Relaxed structures from a DFT study of P on Si's site at the stacking fault (4,1) on (0001) in SiC (P63mc); 4H polytype

They can include metastable forms, forms that only their symmetry keeps from distorting, and reference structures, such as a clean host or a free molecule. Many lattices were held, and may come from another functional. Learned potentials proposed many of the starting structures, and made any amorphous part.

A periodic cell with the fault and a point defect at one site (108 C, 1 P and 107 Si atoms, charge +1), relaxed in r2SCAN:
216
Lattice="9.2277 -5.3276 0 0 10.6552 0 0 0 22.6585" pbc="T T T"
Si 6.154 -0.002 -0.001
Si 3.076 5.329 -0.001
Si 9.226 5.326 -0.001
C 4.61 -2.652 1.894
C 7.703 -2.667 1.894
C 6.157 -0.003 1.896
C 3.076 0.063 1.916
C 1.593 2.632 1.916
C 4.56 2.632 1.916
C 7.678 2.661 1.894
C 0.009 5.317 1.894
C 3.077 5.332 1.896
C 6.144 5.317 1.894
C 9.224 5.324 1.896
C 1.543 8.003 1.894
Si 6.152 -3.552 2.522
Si 9.223 -3.568 2.531
Si 4.63 -0.885 2.53
Si 7.696 -0.892 2.524
P 3.076 1.775 2.522
Si 6.157 1.76 2.531
Si 7.684 4.435 2.524
Si 1.55 4.451 2.531
Si 4.603 4.451 2.531
Si 0.001 7.103 2.522
Si 3.076 7.11 2.524
Si 1.522 9.77 2.531
C 3.077 1.776 4.341
C 6.152 -3.552 4.405
C 4.615 -0.889 4.406
C 7.691 -0.889 4.406
C 0 1.776 4.406
C 6.153 1.775 4.406
C 1.538 4.44 4.406
C 4.615 4.44 4.406
C 7.689 4.439 4.406
C 0.001 7.103 4.405
C 3.077 7.104 4.406
C 1.538 9.766 4.406
Si 6.156 -1.779 5.044
Si 9.226 -1.775 5.044
Si 1.524 0.879 5.035
Si 4.629 0.879 5.035
Si 7.694 0.886 5.044
Si 9.225 3.549 5.044
Si 3.076 3.568 5.035
Si 6.154 3.552 5.044
Si 1.538 6.219 5.044
Si 4.615 6.219 5.044
Si 7.687 6.213 5.044
Si 3.076 8.877 5.044
C 7.691 -4.44 6.93
C 3.076 -1.777 6.93
C 6.152 -1.775 6.93
C 1.545 0.891 6.918
C 4.608 0.891 6.919
C 7.69 0.888 6.93
C 3.076 3.545 6.919
C 0 3.552 6.93
C 6.153 3.552 6.929
C 1.539 6.215 6.93
C 4.614 6.215 6.93
C 0.001 8.88 6.93
Si 6.152 -3.552 7.561
Si 1.54 -0.889 7.557
Si 4.613 -0.889 7.557
Si 7.69 -0.888 7.561
Si 0.001 1.777 7.557
Si 3.076 1.776 7.559
Si 6.152 1.777 7.557
Si 1.537 4.439 7.557
Si 4.616 4.439 7.557
Si 7.691 4.44 7.561
Si 0.001 7.103 7.561
Si 3.077 7.103 7.561
C 6.152 -3.552 9.443
C 1.538 -0.886 9.44
C 4.614 -0.886 9.44
C 7.691 -0.888 9.443
C 0.002 1.775 9.44
C 3.076 1.776 9.44
C 6.151 1.775 9.44
C 1.54 4.439 9.44
C 4.613 4.439 9.44
C 7.69 4.439 9.443
C 0.001 7.104 9.443
C 3.077 7.104 9.443
Si 4.615 -2.663 10.071
Si 7.691 -2.664 10.071
Si 0 0 10.072
Si 3.076 0 10.071
Si 6.153 0 10.072
Si 1.539 2.664 10.071
Si 4.614 2.664 10.071
Si 7.69 2.663 10.071
Si 0.001 5.327 10.071
Si 3.076 5.328 10.072
Si 6.152 5.327 10.071
Si 1.538 7.992 10.071
C 4.614 -2.663 11.957
C 7.691 -2.664 11.957
C 0 0 11.957
C 3.076 0 11.957
C 6.152 0 11.957
C 1.538 2.664 11.957
C 4.614 2.664 11.957
C 7.69 2.664 11.957
C 0.001 5.328 11.957
C 3.076 5.328 11.957
C 6.151 5.328 11.957
C 1.538 7.992 11.957
Si 7.69 -4.44 12.584
Si 3.076 -1.775 12.584
Si 6.153 -1.776 12.584
Si 1.538 0.888 12.584
Si 4.614 0.888 12.584
Si 7.69 0.888 12.584
Si 0 3.552 12.584
Si 3.076 3.552 12.584
Si 6.152 3.552 12.584
Si 1.538 6.216 12.584
Si 4.614 6.216 12.584
Si 0 8.88 12.584
C 7.69 -4.44 14.472
C 3.076 -1.776 14.472
C 6.152 -1.776 14.472
C 1.538 0.888 14.471
C 4.614 0.888 14.471
C 7.69 0.888 14.472
C 0 3.552 14.472
C 3.076 3.552 14.472
C 6.152 3.552 14.472
C 1.538 6.216 14.472
C 4.614 6.216 14.472
C 0 8.879 14.472
Si 6.152 -3.552 15.101
Si 1.538 -0.888 15.1
Si 4.614 -0.888 15.1
Si 7.69 -0.888 15.101
Si 0 1.776 15.1
Si 3.076 1.776 15.1
Si 6.152 1.776 15.1
Si 1.538 4.44 15.1
Si 4.614 4.44 15.1
Si 7.69 4.44 15.101
Si 0 7.104 15.101
Si 3.076 7.104 15.101
C 6.152 -3.552 16.997
C 1.538 -0.888 16.996
C 4.614 -0.889 16.995
C 7.69 -0.888 16.997
C 0 1.776 16.996
C 3.076 1.776 16.995
C 6.152 1.776 16.996
C 1.538 4.439 16.996
C 4.614 4.439 16.996
C 7.69 4.439 16.997
C 0 7.103 16.997
C 3.076 7.103 16.997
Si 7.69 -4.44 17.622
Si 3.076 -1.776 17.621
Si 6.152 -1.776 17.622
Si 1.538 0.887 17.619
Si 4.615 0.887 17.619
Si 7.69 0.888 17.622
Si 0 3.551 17.621
Si 3.076 3.552 17.619
Si 6.152 3.551 17.621
Si 1.538 6.215 17.622
Si 4.614 6.215 17.622
Si 0.001 8.879 17.622
C 7.691 -4.44 19.521
C 3.076 -1.777 19.519
C 6.151 -1.776 19.521
C 1.538 0.887 19.517
C 4.615 0.887 19.517
C 7.689 0.888 19.521
C 0 3.551 19.519
C 3.076 3.552 19.517
C 6.152 3.551 19.52
C 1.538 6.214 19.521
C 4.614 6.214 19.521
C 0.001 8.879 19.521
Si 6.152 -3.552 20.139
Si 1.539 -0.888 20.137
Si 4.613 -0.888 20.137
Si 7.689 -0.888 20.137
Si 0.001 1.776 20.137
Si 3.076 1.775 20.125
Si 6.151 1.776 20.137
Si 1.538 4.438 20.137
Si 4.614 4.438 20.137
Si 7.69 4.439 20.138
Si 0 7.103 20.139
Si 3.076 7.102 20.138
C 6.152 -3.552 22.033
C 1.541 -0.886 22.036
C 4.612 -0.886 22.036
C 7.69 -0.889 22.03
C 0.004 1.776 22.036
C 3.076 1.775 22.021
C 6.149 1.776 22.036
C 1.539 4.435 22.037
C 4.613 4.435 22.036
C 7.69 4.439 22.03
C 0 7.103 22.033
C 3.076 7.103 22.03
Si 3.076 0.009 22.643
Si 1.547 2.658 22.643
Si 4.606 2.658 22.643
Si 4.613 -2.664 22.656
Si 7.691 -2.664 22.656
Si 7.689 2.664 22.656
Si 0 5.326 22.656
Si 6.152 5.326 22.656
Si 1.539 7.991 22.656

A periodic cell with the fault and a point defect at one site (108 C, 1 P and 107 Si atoms, charge +1), relaxed in r2SCAN:
216
Lattice="9.2277 -5.3276 0 0 10.6552 0 0 0 22.6585" pbc="T T T"
Si 4.607 -2.66 0.006
Si 7.673 -2.669 0.013
P 0 -0.001 -0.002
Si 3.08 0.016 0.013
Si 6.152 0 0.005
Si 1.555 2.659 0.012
Si 4.62 2.667 0.006
Si 7.702 2.651 0.013
Si 0 5.319 0.006
Si 3.076 5.327 0.005
Si 6.147 5.344 0.012
Si 1.526 7.978 0.013
C 0 -0.001 1.828
C 4.613 -2.664 1.895
C 7.687 -2.664 1.895
C 3.077 0.002 1.895
C 6.151 -0.001 1.894
C 1.541 2.663 1.895
C 4.614 2.663 1.895
C 7.691 2.661 1.895
C 0 5.326 1.895
C 3.076 5.327 1.894
C 6.151 5.329 1.895
C 1.537 7.988 1.895
Si 6.148 -3.551 2.529
Si 1.552 -0.897 2.515
Si 4.617 -0.89 2.525
Si 7.689 -0.885 2.525
Si 0 1.792 2.515
Si 3.079 1.777 2.529
Si 6.149 1.773 2.525
Si 1.539 4.443 2.525
Si 4.611 4.438 2.525
Si 7.675 4.431 2.515
Si 0 7.099 2.529
Si 3.078 7.1 2.525
C 6.151 -3.552 4.406
C 1.531 -0.884 4.393
C 4.613 -0.887 4.405
C 7.689 -0.889 4.405
C 0 1.768 4.392
C 3.077 1.776 4.406
C 6.153 1.775 4.405
C 1.539 4.438 4.405
C 4.614 4.44 4.405
C 7.696 4.443 4.393
C 0 7.102 4.407
C 3.075 7.103 4.405
Si 7.688 -4.439 5.038
Si 3.075 -1.776 5.037
Si 6.151 -1.776 5.042
Si 1.539 0.888 5.038
Si 4.615 0.888 5.042
Si 7.689 0.886 5.042
Si 0 3.55 5.037
Si 3.077 3.552 5.042
Si 6.152 3.552 5.037
Si 1.538 6.214 5.042
Si 4.613 6.216 5.042
Si 0 8.877 5.038
C 7.69 -4.44 6.926
C 3.074 -1.775 6.926
C 6.151 -1.776 6.93
C 1.537 0.887 6.926
C 4.614 0.888 6.93
C 7.69 0.887 6.93
C 0 3.549 6.926
C 3.077 3.552 6.93
C 6.154 3.553 6.926
C 1.538 6.215 6.93
C 4.613 6.216 6.93
C 0 8.88 6.926
Si 6.152 -3.552 7.557
Si 1.537 -0.888 7.556
Si 4.613 -0.888 7.556
Si 7.69 -0.889 7.556
Si 0 1.775 7.556
Si 3.076 1.776 7.557
Si 6.153 1.776 7.556
Si 1.538 4.439 7.556
Si 4.614 4.44 7.556
Si 7.69 4.44 7.556
Si 0 7.103 7.557
Si 3.075 7.104 7.556
C 6.152 -3.552 9.442
C 1.538 -0.888 9.441
C 4.614 -0.888 9.441
C 7.69 -0.888 9.441
C 0 1.776 9.441
C 3.075 1.776 9.442
C 6.152 1.776 9.441
C 1.537 4.439 9.441
C 4.614 4.44 9.441
C 7.69 4.44 9.441
C 0 7.104 9.442
C 3.076 7.104 9.441
Si 4.614 -2.664 10.069
Si 7.69 -2.664 10.069
Si 0 0 10.068
Si 3.076 0 10.069
Si 6.152 0 10.068
Si 1.538 2.664 10.069
Si 4.614 2.664 10.069
Si 7.69 2.664 10.069
Si 0 5.328 10.069
Si 3.076 5.328 10.068
Si 6.152 5.327 10.069
Si 1.538 7.992 10.069
C 4.614 -2.664 11.957
C 7.69 -2.664 11.957
C 0 0 11.957
C 3.076 0 11.957
C 6.152 0 11.957
C 1.538 2.664 11.957
C 4.614 2.664 11.957
C 7.69 2.664 11.957
C 0 5.328 11.958
C 3.076 5.328 11.957
C 6.152 5.328 11.957
C 1.538 7.992 11.957
Si 7.69 -4.44 12.581
Si 3.076 -1.776 12.581
Si 6.152 -1.776 12.581
Si 1.538 0.888 12.581
Si 4.614 0.888 12.581
Si 7.69 0.888 12.581
Si 0 3.552 12.581
Si 3.076 3.552 12.581
Si 6.152 3.552 12.581
Si 1.538 6.216 12.581
Si 4.614 6.215 12.581
Si 0 8.88 12.58
C 7.69 -4.44 14.472
C 3.076 -1.776 14.472
C 6.152 -1.776 14.472
C 1.538 0.888 14.471
C 4.614 0.888 14.473
C 7.69 0.888 14.472
C 0 3.552 14.472
C 3.076 3.552 14.472
C 6.152 3.552 14.472
C 1.538 6.216 14.473
C 4.614 6.216 14.472
C 0 8.879 14.471
Si 6.151 -3.552 15.098
Si 1.538 -0.888 15.097
Si 4.613 -0.888 15.099
Si 7.69 -0.888 15.099
Si 0 1.776 15.097
Si 3.077 1.776 15.098
Si 6.152 1.776 15.099
Si 1.538 4.439 15.099
Si 4.614 4.44 15.099
Si 7.69 4.439 15.096
Si 0 7.103 15.098
Si 3.076 7.104 15.099
C 6.151 -3.551 16.995
C 1.537 -0.888 16.995
C 4.613 -0.888 16.998
C 7.69 -0.89 16.998
C 0 1.775 16.995
C 3.077 1.776 16.995
C 6.152 1.777 16.998
C 1.537 4.438 16.998
C 4.615 4.44 16.998
C 7.69 4.44 16.995
C 0 7.102 16.995
C 3.075 7.104 16.998
Si 7.689 -4.439 17.613
Si 3.073 -1.775 17.621
Si 6.151 -1.776 17.62
Si 1.539 0.888 17.613
Si 4.615 0.888 17.62
Si 7.69 0.887 17.62
Si 0 3.549 17.621
Si 3.077 3.552 17.62
Si 6.154 3.553 17.621
Si 1.538 6.214 17.62
Si 4.613 6.216 17.62
Si 0 8.878 17.613
C 7.688 -4.439 19.515
C 3.069 -1.772 19.529
C 6.149 -1.776 19.518
C 1.54 0.889 19.515
C 4.616 0.89 19.518
C 7.691 0.885 19.518
C 0 3.543 19.529
C 3.079 3.552 19.518
C 6.159 3.555 19.529
C 1.537 6.212 19.518
C 4.612 6.217 19.518
C 0 8.877 19.515
Si 6.147 -3.549 20.136
Si 1.528 -0.883 20.122
Si 4.612 -0.885 20.138
Si 7.687 -0.892 20.138
Si 0 1.764 20.122
Si 3.081 1.778 20.135
Si 6.156 1.775 20.138
Si 1.54 4.436 20.138
Si 4.616 4.443 20.138
Si 7.7 4.445 20.122
Si 0 7.097 20.135
Si 3.072 7.103 20.138
C 6.147 -3.55 22.027
C 1.485 -0.858 22.048
C 4.601 -0.885 22.028
C 7.693 -0.901 22.028
C 0 1.714 22.048
C 3.08 1.778 22.027
C 6.161 1.785 22.028
C 1.534 4.427 22.028
C 4.626 4.442 22.028
C 7.743 4.47 22.048
C 0 7.098 22.027
C 3.067 7.112 22.028
